Relaxed structures from a DFT study of Ir on Al's site in Al2O3 (R-3c)

They can include metastable forms and reference structures, such as a clean host or a free molecule. Learned potentials proposed many of the starting structures, and made any amorphous part.

A periodic cell (Al75IrO114, charge +1, net moment 1 μB), relaxed in DD-r2SCAN (32.2% exact exchange):
190
Lattice="4.7188 10.8976 -4.2966 7.0782 -9.5354 -4.2966 -11.797 -1.3622 -4.2966" pbc="T T T"
O 1.591 0.083 -11.857
O -0.736 -1.484 -11.82
O -0.909 1.363 -11.813
Al -0.068 -0.031 -10.972
Ir 2.359 1.362 -10.562
Al -0.003 -2.734 -10.505
Al -2.371 1.374 -10.498
O -1.638 -5.337 -9.667
O -3.805 -4.085 -9.67
O 0.912 -4.086 -9.665
O -1.637 -2.833 -9.668
O 3.079 -2.846 -9.662
O -4 -1.252 -9.667
O 5.451 -1.266 -9.665
O 0.717 -1.241 -9.675
O -1.463 -0.002 -9.665
O 5.435 1.241 -9.675
O -4 1.254 -9.666
O -1.645 2.843 -9.662
O -3.808 4.09 -9.664
O 0.926 4.086 -9.675
O -1.635 5.339 -9.665
O 3.3 -0.079 -9.636
O 0.641 1.267 -9.636
O 3.136 2.897 -9.636
Al -4.72 -5.442 -8.835
Al -0.004 -5.438 -8.831
Al -2.371 -1.366 -8.829
Al 2.337 -1.404 -8.804
Al 7.086 -1.371 -8.829
Al -4.721 2.727 -8.829
Al 4.765 2.726 -8.804
Al -0.025 2.764 -8.804
Al -2.349 6.809 -8.831
Al -4.76 -8.163 -8.379
Al -2.359 -4.077 -8.362
Al 2.362 -4.101 -8.352
Al -4.719 0.001 -8.354
Al 9.428 -0.004 -8.362
Al -2.373 4.091 -8.352
Al -4.707 8.132 -8.379
Al -0.019 -0.007 -8.329
Al 4.733 -0.013 -8.329
Al 2.362 4.106 -8.329
O -0.868 -9.561 -7.56
O -3.084 -8.231 -7.56
O -5.443 -6.698 -7.518
O -0.725 -6.706 -7.516
O 1.444 -5.454 -7.516
O -3.277 -5.432 -7.523
O -5.443 -4.196 -7.519
O -0.724 -4.2 -7.519
O 3.995 -4.201 -7.516
O -3.083 -2.613 -7.521
O 1.632 -2.622 -7.517
O 6.355 -2.616 -7.519
O -5.632 -1.361 -7.519
O -0.918 -1.367 -7.516
O 3.804 -1.371 -7.51
O 8.522 -1.364 -7.521
O -3.084 -0.11 -7.519
O 1.633 -0.111 -7.528
O 6.361 -0.111 -7.516
O -5.442 1.473 -7.519
O -0.73 1.477 -7.51
O 3.997 1.47 -7.528
O 8.717 1.473 -7.519
O -3.277 2.726 -7.516
O 1.447 2.727 -7.528
O 6.172 2.725 -7.517
O -5.444 3.976 -7.516
O -0.728 3.983 -7.517
O 4.003 3.979 -7.51
O 8.719 3.977 -7.516
O -7.802 5.557 -7.519
O -3.086 5.563 -7.516
O 1.634 5.564 -7.516
O -5.635 6.808 -7.518
O -0.916 6.813 -7.519
O -3.086 8.067 -7.516
Al -7.081 -6.806 -6.679
Al 2.365 -6.812 -6.679
Al -2.353 -6.738 -6.675
Al -4.716 -2.724 -6.686
Al -0.004 -2.728 -6.677
Al 4.721 -2.731 -6.679
Al 9.435 -2.722 -6.686
Al -7.076 1.365 -6.701
Al -2.366 1.363 -6.679
Al 2.359 1.362 -6.685
Al 7.083 1.361 -6.677
Al -4.723 5.444 -6.679
Al -0.002 5.453 -6.677
Al 4.722 5.453 -6.679
Al -2.3 9.492 -6.675
Al 2.368 -9.533 -6.209
Al -4.726 -5.443 -6.209
Al 0.015 -5.445 -6.201
Al 4.717 -5.448 -6.207
Al -7.064 -1.365 -6.219
Al -2.361 -1.361 -6.206
Al 2.362 -1.365 -6.196
Al 7.077 -1.364 -6.206
Al -9.443 2.738 -6.219
Al -4.718 2.725 -6.207
Al -0.004 2.722 -6.196
Al 4.719 2.728 -6.196
Al -2.364 6.795 -6.201
Al 2.361 6.811 -6.206
Al 7.078 6.809 -6.207
O 3.081 -8.065 -5.368
O 0.925 -6.808 -5.365
O 5.628 -6.816 -5.372
O 3.086 -5.559 -5.367
O 7.798 -5.562 -5.37
O -1.63 -5.544 -5.369
O -8.709 -3.978 -5.372
O -3.994 -3.977 -5.371
O 0.726 -3.974 -5.369
O 5.442 -3.978 -5.37
O -6.163 -2.724 -5.371
O -1.444 -2.721 -5.371
O 3.274 -2.727 -5.367
O -8.71 -1.48 -5.385
O -3.995 -1.474 -5.373
O 0.724 -1.472 -5.372
O 5.442 -1.474 -5.371
O -6.357 0.113 -5.37
O -1.639 0.11 -5.371
O 3.082 0.112 -5.374
O -8.521 1.37 -5.385
O -3.808 1.362 -5.37
O 0.914 1.361 -5.374
O 5.63 1.363 -5.372
O -6.358 2.62 -5.372
O -1.639 2.614 -5.367
O 3.08 2.614 -5.374
O -3.998 4.193 -5.367
O 0.723 4.195 -5.372
O 5.442 4.198 -5.367
O -1.446 5.444 -5.369
O 3.273 5.45 -5.371
O 0.724 6.697 -5.371
O 5.442 6.702 -5.37
O 3.08 8.283 -5.373
O 0.911 9.534 -5.371
Al -9.438 0 -4.668
Al 4.711 -8.182 -4.534
Al -2.357 -4.075 -4.532
Al 2.362 -4.086 -4.532
Al -4.713 -0.003 -4.538
Al -0.003 0 -4.54
Al 4.72 -0.002 -4.54
Al -2.361 4.083 -4.532
Al 2.36 4.088 -4.54
Al 4.713 8.169 -4.538
Al 2.369 -6.802 -4.055
Al -4.711 -2.731 -4.066
Al 0.001 -2.725 -4.057
Al 4.719 -2.725 -4.059
Al -7.049 1.393 -4.083
Al -2.361 1.362 -4.059
Al 2.359 1.362 -4.067
Al -0.002 5.448 -4.057
Al 4.719 5.45 -4.059
O 1.639 -5.337 -3.22
O -0.913 -4.086 -3.222
O 3.805 -4.085 -3.219
O -3.081 -2.835 -3.224
O 1.637 -2.835 -3.222
O -5.426 -1.258 -3.226
O -0.723 -1.253 -3.223
O 3.998 -1.252 -3.226
O -3.272 0 -3.222
O 1.446 0.001 -3.224
O -0.724 1.25 -3.227
O -5.439 1.252 -3.222
O 3.994 1.252 -3.224
O -3.081 2.833 -3.219
O 1.637 2.833 -3.224
O -0.915 4.086 -3.222
O 3.803 4.088 -3.227
O 1.635 5.338 -3.223
Al -2.361 -1.365 -2.39
Al 2.36 -1.366 -2.404
Al -0.004 2.725 -2.404
Al -0.01 -0.011 -1.922
O 0.917 -1.363 -1.073
O -1.637 -0.112 -1.074
O 0.714 1.471 -1.088

A periodic cell (Al75IrO114), relaxed in DD-r2SCAN (32.2% exact exchange):
190
Lattice="4.7188 10.8976 -4.2966 7.0782 -9.5354 -4.2966 -11.797 -1.3622 -4.2966" pbc="T T T"
O -0.727 -1.474 -11.812
O 1.635 0.111 -11.819
O -0.914 1.364 -11.817
Al -0.001 -0.001 -10.984
Al 0.001 -2.726 -10.503
Al -2.359 1.363 -10.504
Al 2.359 1.362 -10.515
O -1.636 -5.336 -9.664
O -3.805 -4.082 -9.662
O 0.913 -4.088 -9.665
O -1.635 -2.834 -9.667
O 3.08 -2.836 -9.671
O -3.993 -1.251 -9.671
O 0.721 -1.253 -9.672
O 5.442 -1.252 -9.67
O -1.447 -0.001 -9.67
O 3.273 0 -9.675
O -3.994 1.252 -9.667
O 0.722 1.251 -9.675
O 5.442 1.251 -9.672
O -1.637 2.836 -9.671
O 3.081 2.835 -9.675
O -3.804 4.085 -9.666
O 0.913 4.088 -9.672
O -1.638 5.339 -9.665
Al -4.723 -5.442 -8.825
Al 0 -5.449 -8.829
Al -2.36 -1.363 -8.831
Al 2.359 -1.363 -8.845
Al 7.078 -1.362 -8.831
Al -4.714 2.725 -8.828
Al -0.001 2.724 -8.845
Al 4.719 2.724 -8.845
Al -2.36 6.81 -8.829
Al -4.718 -8.167 -8.351
Al -2.36 -4.088 -8.355
Al 2.356 -4.088 -8.357
Al -4.714 0.003 -8.352
Al -0.007 0 -8.363
Al 4.721 -0.006 -8.363
Al 9.438 0 -8.355
Al -2.36 4.089 -8.357
Al 2.363 4.092 -8.363
Al -4.725 8.171 -8.351
O -0.915 -9.537 -7.523
O -3.081 -8.283 -7.523
O -5.445 -6.7 -7.512
O -0.722 -6.702 -7.521
O -3.273 -5.445 -7.516
O 1.445 -5.449 -7.518
O -5.444 -4.2 -7.516
O -0.724 -4.199 -7.519
O 3.989 -4.195 -7.518
O -3.076 -2.616 -7.518
O 1.629 -2.618 -7.523
O 6.354 -2.612 -7.52
O -5.601 -1.378 -7.52
O -0.914 -1.361 -7.52
O 3.804 -1.374 -7.534
O 8.522 -1.356 -7.518
O -3.08 -0.111 -7.52
O 1.636 -0.116 -7.54
O 6.353 -0.111 -7.52
O -5.427 1.48 -7.514
O -0.733 1.478 -7.534
O 4.001 1.475 -7.54
O 8.716 1.473 -7.519
O -3.268 2.728 -7.518
O 1.44 2.727 -7.54
O 6.171 2.72 -7.523
O -5.44 3.978 -7.518
O -0.723 3.984 -7.523
O 4.005 3.981 -7.534
O 8.714 3.976 -7.518
O -7.798 5.559 -7.516
O -3.083 5.559 -7.518
O 1.637 5.558 -7.52
O -5.632 6.808 -7.512
O -0.916 6.812 -7.519
O -3.084 8.062 -7.521
Al -7.079 -6.811 -6.682
Al -2.36 -6.81 -6.687
Al 2.359 -6.811 -6.682
Al -4.71 -2.732 -6.681
Al -0.009 -2.728 -6.682
Al 4.72 -2.725 -6.684
Al 9.439 -2.713 -6.681
Al -7.062 1.383 -6.669
Al -2.361 1.361 -6.684
Al 2.359 1.362 -6.748
Al 7.084 1.356 -6.682
Al -4.719 5.448 -6.682
Al 0.001 5.457 -6.682
Al 4.718 5.451 -6.684
Al -2.359 9.535 -6.687
Al 2.359 -9.534 -6.206
Al -4.721 -5.45 -6.206
Al 0 -5.45 -6.208
Al 4.711 -5.443 -6.206
Al -7.064 -1.359 -6.192
Al -2.363 -1.364 -6.208
Al 2.351 -1.395 -6.229
Al 7.081 -1.364 -6.208
Al -9.449 2.735 -6.192
Al -4.711 2.727 -6.206
Al -0.025 2.748 -6.229
Al 4.751 2.733 -6.229
Al -2.361 6.811 -6.208
Al 2.359 6.814 -6.208
Al 7.076 6.802 -6.206
O 3.083 -8.063 -5.368
O 0.915 -6.812 -5.374
O 5.626 -6.809 -5.37
O -1.637 -5.558 -5.373
O 3.08 -5.56 -5.369
O -8.714 -3.983 -5.37
O -3.996 -3.979 -5.37
O 0.721 -3.979 -5.37
O 5.438 -3.976 -5.368
O -6.163 -2.727 -5.367
O -1.447 -2.728 -5.374
O 3.271 -2.735 -5.374
O -8.715 -1.477 -5.375
O -3.993 -1.476 -5.366
O 0.722 -1.476 -5.373
O 5.45 -1.481 -5.37
O -1.649 0.106 -5.37
O 3.145 0.054 -5.446
O 0.833 1.335 -5.446
O -8.521 1.364 -5.375
O -3.804 1.364 -5.368
O 5.635 1.364 -5.373
O -6.351 2.618 -5.37
O -1.645 2.62 -5.374
O 3.099 2.697 -5.446
O -3.996 4.199 -5.369
O 0.719 4.199 -5.373
O 5.451 4.2 -5.374
O -1.448 5.451 -5.37
O 3.275 5.461 -5.37
O 0.72 6.703 -5.374
O 5.442 6.698 -5.368
O 3.077 8.282 -5.366
O 0.911 9.536 -5.37
O 7.79 -5.547 -5.348
O -6.34 0.113 -5.348
Al 4.718 -8.173 -4.532
Al -2.361 -4.087 -4.535
Al 2.357 -4.091 -4.531
Al -9.438 0 -4.549
Al -4.711 0 -4.528
Al -0.027 -0.024 -4.521
Al 4.752 -0.012 -4.521
Al -2.363 4.09 -4.531
Al 2.352 4.121 -4.521
Al 4.714 8.166 -4.528
Al 2.362 -6.813 -4.06
Al -4.72 -2.724 -4.058
Al -0.001 -2.73 -4.055
Al 4.716 -2.728 -4.059
Al -7.074 1.358 -4.055
Al -2.362 1.365 -4.059
Ir 2.359 1.362 -4.138
Al 4.722 5.449 -4.059
Al -0.005 5.452 -4.055
O 1.637 -5.345 -3.222
O -0.916 -4.089 -3.223
O 3.805 -4.089 -3.221
O 1.635 -2.852 -3.218
O -3.087 -2.839 -3.221
O -5.439 -1.254 -3.219
O -0.753 -1.272 -3.224
O 3.998 -1.252 -3.226
O 1.378 -0.106 -3.178
O -3.275 0.002 -3.219
O -0.724 1.249 -3.226
O 4.121 1.247 -3.178
O -5.44 1.254 -3.216
O -3.085 2.836 -3.221
O 1.578 2.946 -3.178
O -0.929 4.095 -3.218
O 3.803 4.088 -3.226
O 1.634 5.374 -3.224
Al -2.371 -1.367 -2.384
Al 2.368 -1.387 -2.372
Al -0.027 2.729 -2.372
Al -0.005 -0.015 -1.895
O 0.908 -1.378 -1.052
O -1.64 -0.111 -1.071
O 0.719 1.474 -1.078

A periodic cell (Al75IrO114, charge +2, net moment 2 μB), relaxed in r2SCAN:
190
Lattice="4.7594 10.9914 -4.332 7.1392 -9.6175 -4.332 -11.8986 -1.3739 -4.332" pbc="T T T"
O -0.729 -1.488 -11.915
O 1.649 0.113 -11.917
O -0.922 1.372 -11.912
Al -0.003 -0.004 -11.076
Al 0.001 -2.748 -10.586
Al -2.383 1.373 -10.583
Al 2.379 1.373 -10.596
O -3.832 -4.131 -9.754
O 5.487 1.259 -9.751
O 0.924 4.124 -9.755
O -1.639 -5.372 -9.741
O 0.925 -4.118 -9.743
O -1.652 -2.857 -9.748
O 3.113 -2.86 -9.744
O -4.037 -1.266 -9.747
O 0.727 -1.26 -9.748
O 5.488 -1.267 -9.745
O -1.46 0.001 -9.745
O 3.3 0.002 -9.745
O -4.036 1.259 -9.744
O 0.731 1.263 -9.746
O -1.652 2.858 -9.746
O 3.107 2.857 -9.747
O -3.835 4.119 -9.743
O -1.65 5.382 -9.744
Al -4.761 -5.495 -8.905
Al 0.009 -5.485 -8.894
Al -2.384 -1.377 -8.911
Al 2.38 -1.38 -8.932
Al 7.143 -1.381 -8.912
Al -4.752 2.751 -8.901
Al -0.004 2.753 -8.933
Al 4.765 2.751 -8.93
Al -2.375 6.861 -8.897
Al -4.764 -8.243 -8.395
Al -2.381 -4.119 -8.419
Al 2.38 -4.125 -8.422
Al -4.745 0.016 -8.418
Al -0.02 -0.004 -8.434
Al 4.775 -0.015 -8.437
Al 9.517 -0.005 -8.419
Al -2.381 4.126 -8.422
Al 2.386 4.144 -8.44
Al -4.76 8.241 -8.401
O -0.925 -9.618 -7.587
O -3.108 -8.357 -7.588
O -5.49 -6.757 -7.581
O -0.731 -6.759 -7.584
O -3.303 -5.498 -7.589
O 1.457 -5.494 -7.578
O -5.49 -4.232 -7.582
O -0.733 -4.235 -7.578
O 4.031 -4.231 -7.578
O -3.112 -2.636 -7.584
O 1.641 -2.636 -7.583
O 6.411 -2.641 -7.583
O -5.676 -1.368 -7.575
O -0.924 -1.373 -7.579
O 3.83 -1.367 -7.57
O 8.598 -1.381 -7.585
O -3.108 -0.111 -7.583
O 1.644 -0.113 -7.583
O 6.411 -0.117 -7.58
O -5.483 1.494 -7.577
O -0.723 1.49 -7.573
O 4.044 1.48 -7.59
O 8.792 1.481 -7.577
O 6.223 2.74 -7.581
O -3.296 2.75 -7.578
O 1.45 2.764 -7.598
O -5.485 4.011 -7.575
O -0.725 4.02 -7.581
O 4.032 4.004 -7.576
O 8.788 4.008 -7.576
O -7.868 5.602 -7.581
O -3.106 5.608 -7.576
O 1.653 5.608 -7.58
O -5.682 6.869 -7.578
O -0.921 6.874 -7.578
O -3.109 8.133 -7.58
Al 2.382 1.391 -6.919
Al -7.139 -6.872 -6.737
Al -2.381 -6.867 -6.748
Al 2.376 -6.87 -6.737
Al -4.754 -2.758 -6.735
Al -0.019 -2.755 -6.744
Al 4.765 -2.752 -6.742
Al 9.525 -2.737 -6.737
Al -7.107 1.427 -6.708
Al -2.386 1.372 -6.742
Al 7.153 1.36 -6.744
Al -4.757 5.498 -6.737
Al 0.003 5.515 -6.746
Al 4.763 5.504 -6.746
Al -2.378 9.617 -6.746
Al 2.378 -9.617 -6.254
Al -4.761 -5.494 -6.256
Al 0.001 -5.493 -6.253
Al -2.395 -1.381 -6.266
Al 2.359 -1.429 -6.294
Al 7.153 -1.384 -6.267
Al -4.745 2.758 -6.251
Al -0.039 2.788 -6.293
Al 4.819 2.761 -6.285
Al -2.377 6.866 -6.254
Al 2.381 6.888 -6.271
Al 7.141 6.854 -6.251
Al 4.739 -5.488 -6.25
Al -7.123 -1.387 -6.215
Al -9.506 2.788 -6.204
O 3.11 2.695 -5.466
O 3.103 -8.132 -5.411
O 0.92 -6.867 -5.414
O 5.668 -6.871 -5.405
O -1.65 -5.604 -5.416
O 3.103 -5.606 -5.411
O 7.867 -5.62 -5.422
O -8.785 -4.017 -5.411
O -4.03 -4.011 -5.417
O 0.729 -4.004 -5.413
O 5.486 -4.015 -5.413
O -6.217 -2.757 -5.412
O -1.455 -2.74 -5.415
O 3.301 -2.745 -5.413
O -8.79 -1.485 -5.425
O -4.038 -1.486 -5.418
O 0.736 -1.474 -5.405
O 5.504 -1.503 -5.421
O -6.413 0.119 -5.414
O -1.678 0.105 -5.419
O 3.152 0.104 -5.434
O 0.867 1.33 -5.444
O -8.606 1.378 -5.432
O -3.84 1.378 -5.412
O 5.667 1.37 -5.405
O -6.41 2.646 -5.415
O -1.649 2.634 -5.411
O -4.027 4.237 -5.41
O 0.743 4.209 -5.399
O 5.491 4.236 -5.411
O -1.449 5.488 -5.412
O 3.316 5.525 -5.427
O 0.737 6.746 -5.413
O 5.494 6.76 -5.412
O 3.109 8.36 -5.418
O 0.917 9.613 -5.416
Al 4.743 -8.245 -4.56
Al -2.381 -4.116 -4.582
Al 2.378 -4.125 -4.569
Al -0.093 -0.058 -4.566
Al 4.857 -0.051 -4.562
Al -9.521 -0.002 -4.573
Al -4.758 0 -4.571
Al -2.384 4.122 -4.57
Al 2.394 4.231 -4.592
Al 4.757 8.241 -4.571
Ir 2.371 1.374 -4.172
Al 2.382 -6.869 -4.089
Al 0.006 -2.767 -4.086
Al 4.76 -2.767 -4.088
Al -4.76 -2.746 -4.089
Al -7.135 1.374 -4.073
Al -2.4 1.381 -4.088
Al -0.017 5.493 -4.086
Al 4.781 5.508 -4.09
O -0.922 -4.122 -3.254
O -3.11 -2.859 -3.252
O -5.49 -1.261 -3.253
O 4.036 -1.246 -3.26
O -0.724 1.245 -3.252
O 3.814 4.116 -3.263
O 1.65 -5.387 -3.247
O 3.836 -4.124 -3.245
O 1.655 -2.862 -3.243
O -0.733 -1.271 -3.241
O 1.455 -0.063 -3.245
O -3.303 0.001 -3.247
O -5.488 1.264 -3.247
O 4.078 1.288 -3.216
O 1.618 2.828 -3.225
O -3.109 2.862 -3.243
O -0.922 4.112 -3.242
O 1.649 5.364 -3.244
Al -2.4 -1.378 -2.404
Al 2.412 -1.424 -2.365
Al -0.079 2.736 -2.353
Al -0.042 -0.021 -1.879
O 0.924 -1.375 -1.083
O -1.669 -0.111 -1.075
O 0.724 1.471 -1.1

A periodic cell (Al75IrO114, charge +1, net moment 1 μB), relaxed in r2SCAN:
190
Lattice="4.7594 10.9914 -4.332 7.1392 -9.6175 -4.332 -11.8986 -1.3739 -4.332" pbc="T T T"
O 1.599 0.078 -11.962
O -0.742 -1.497 -11.917
O -0.917 1.374 -11.908
Al -0.066 -0.031 -11.063
Ir 2.379 1.374 -10.651
Al -0.003 -2.758 -10.59
Al -2.391 1.386 -10.582
O 0.722 -1.253 -9.755
O 5.483 1.251 -9.755
O 0.933 4.123 -9.755
O -1.653 -5.384 -9.746
O -3.837 -4.12 -9.749
O 0.92 -4.121 -9.745
O -1.652 -2.857 -9.747
O 3.105 -2.871 -9.741
O -4.035 -1.263 -9.747
O 5.498 -1.276 -9.745
O 3.33 -0.083 -9.712
O -1.475 -0.002 -9.745
O -4.035 1.265 -9.745
O 0.642 1.279 -9.712
O -1.66 2.868 -9.741
O 3.166 2.926 -9.712
O -3.841 4.125 -9.743
O -1.65 5.385 -9.745
Al -4.761 -5.489 -8.91
Al -0.005 -5.484 -8.905
Al -2.392 -1.378 -8.903
Al 2.354 -1.417 -8.879
Al 7.148 -1.382 -8.903
Al 4.808 2.747 -8.879
Al -4.762 2.75 -8.903
Al -0.025 2.791 -8.879
Al -2.368 6.867 -8.905
Al -4.804 -8.234 -8.447
Al -2.379 -4.112 -8.429
Al 2.382 -4.136 -8.418
Al -4.76 0.001 -8.42
Al -0.02 -0.008 -8.394
Al 4.775 -0.013 -8.394
Al 9.509 -0.004 -8.429
Al -2.394 4.126 -8.418
Al 2.382 4.142 -8.394
Al -4.747 8.2 -8.447
O -0.868 -9.645 -7.63
O -3.112 -8.294 -7.63
O -5.491 -6.755 -7.581
O -0.732 -6.764 -7.576
O -3.306 -5.479 -7.585
O 1.456 -5.501 -7.577
O -5.49 -4.232 -7.581
O -0.73 -4.236 -7.581
O 4.03 -4.237 -7.578
O -3.11 -2.635 -7.583
O 1.646 -2.645 -7.579
O 6.41 -2.638 -7.58
O -5.681 -1.373 -7.581
O -0.926 -1.379 -7.578
O 3.836 -1.382 -7.571
O 8.595 -1.376 -7.583
O -3.11 -0.111 -7.58
O 1.647 -0.112 -7.59
O 6.416 -0.112 -7.578
O -5.489 1.486 -7.581
O -0.736 1.49 -7.571
O 4.032 1.482 -7.59
O 8.792 1.486 -7.581
O -3.305 2.75 -7.578
O 6.226 2.748 -7.579
O 1.459 2.751 -7.59
O -5.491 4.01 -7.578
O -0.734 4.018 -7.579
O 4.038 4.013 -7.571
O 8.794 4.011 -7.577
O -7.87 5.605 -7.581
O -3.113 5.611 -7.577
O 1.648 5.613 -7.578
O -5.683 6.866 -7.581
O -0.924 6.871 -7.581
O -3.113 8.136 -7.576
Al -7.137 1.376 -6.759
Al -7.142 -6.864 -6.735
Al 2.385 -6.871 -6.736
Al -2.374 -6.798 -6.731
Al -0.004 -2.752 -6.734
Al 4.761 -2.754 -6.736
Al -4.757 -2.748 -6.743
Al 9.516 -2.746 -6.743
Al -2.387 1.375 -6.736
Al 2.379 1.374 -6.744
Al 7.144 1.372 -6.734
Al -4.764 5.491 -6.736
Al -0.002 5.501 -6.734
Al 4.763 5.501 -6.736
Al -2.321 9.576 -6.731
Al 2.389 -9.615 -6.258
Al -4.767 -5.489 -6.258
Al 4.758 -5.495 -6.256
Al -7.125 -1.377 -6.268
Al -2.381 -1.373 -6.255
Al 7.138 -1.376 -6.255
Al -4.759 2.748 -6.256
Al -9.524 2.761 -6.268
Al 2.381 6.87 -6.255
Al 7.139 6.868 -6.256
Al 0.015 -5.492 -6.25
Al 2.383 -1.376 -6.244
Al -0.004 2.746 -6.244
Al 4.759 2.752 -6.244
Al -2.385 6.854 -6.25
O 3.108 -8.134 -5.413
O 0.933 -6.867 -5.409
O 5.676 -6.876 -5.416
O -1.644 -5.592 -5.413
O 3.113 -5.607 -5.411
O 7.865 -5.61 -5.415
O -8.783 -4.012 -5.416
O -4.029 -4.011 -5.415
O 0.732 -4.009 -5.413
O 5.489 -4.012 -5.414
O 3.302 -2.75 -5.411
O -6.216 -2.747 -5.415
O -1.456 -2.745 -5.415
O -8.785 -1.492 -5.43
O -4.03 -1.487 -5.417
O 0.73 -1.485 -5.416
O 5.489 -1.487 -5.415
O -6.411 0.115 -5.415
O -1.653 0.111 -5.415
O 3.109 0.113 -5.419
O -8.594 1.382 -5.43
O -3.84 1.374 -5.414
O 0.922 1.372 -5.419
O 5.679 1.375 -5.416
O -6.413 2.643 -5.416
O -1.653 2.637 -5.411
O 3.107 2.636 -5.419
O -4.033 4.229 -5.411
O 0.729 4.231 -5.416
O 5.489 4.235 -5.411
O -1.458 5.491 -5.413
O 3.302 5.497 -5.415
O 0.73 6.755 -5.415
O 5.489 6.76 -5.414
O 3.106 8.355 -5.417
O 0.92 9.616 -5.415
Al -9.519 0 -4.704
Al 4.751 -8.253 -4.573
Al -2.377 -4.11 -4.571
Al 2.382 -4.121 -4.571
Al -4.753 -0.003 -4.578
Al -0.002 -0.001 -4.579
Al 4.76 -0.002 -4.579
Al -2.381 4.119 -4.571
Al 2.38 4.124 -4.579
Al 4.753 8.239 -4.578
Al 2.39 -6.86 -4.086
Al -4.752 -2.754 -4.097
Al 0.001 -2.749 -4.088
Al 4.76 -2.749 -4.09
Al -7.109 1.407 -4.115
Al -2.381 1.373 -4.09
Al 2.379 1.374 -4.099
Al -0.002 5.495 -4.088
Al 4.759 5.497 -4.09
O -3.107 -2.86 -3.251
O -5.472 -1.268 -3.253
O 4.032 -1.262 -3.253
O 1.458 0.001 -3.251
O -0.73 1.26 -3.253
O 4.029 1.263 -3.251
O 1.651 2.858 -3.251
O 3.836 4.123 -3.253
O 1.654 -5.383 -3.246
O -0.921 -4.121 -3.248
O 3.838 -4.12 -3.246
O 1.651 -2.86 -3.249
O -0.729 -1.264 -3.249
O -3.3 0 -3.249
O -5.485 1.263 -3.249
O -3.108 2.857 -3.246
O -0.923 4.121 -3.249
O 1.649 5.384 -3.249
Al -2.381 -1.377 -2.411
Al 2.38 -1.377 -2.427
Al -0.004 2.748 -2.427
Al -0.01 -0.011 -1.936
O 0.925 -1.375 -1.083
O -1.651 -0.113 -1.083
O 0.72 1.484 -1.098
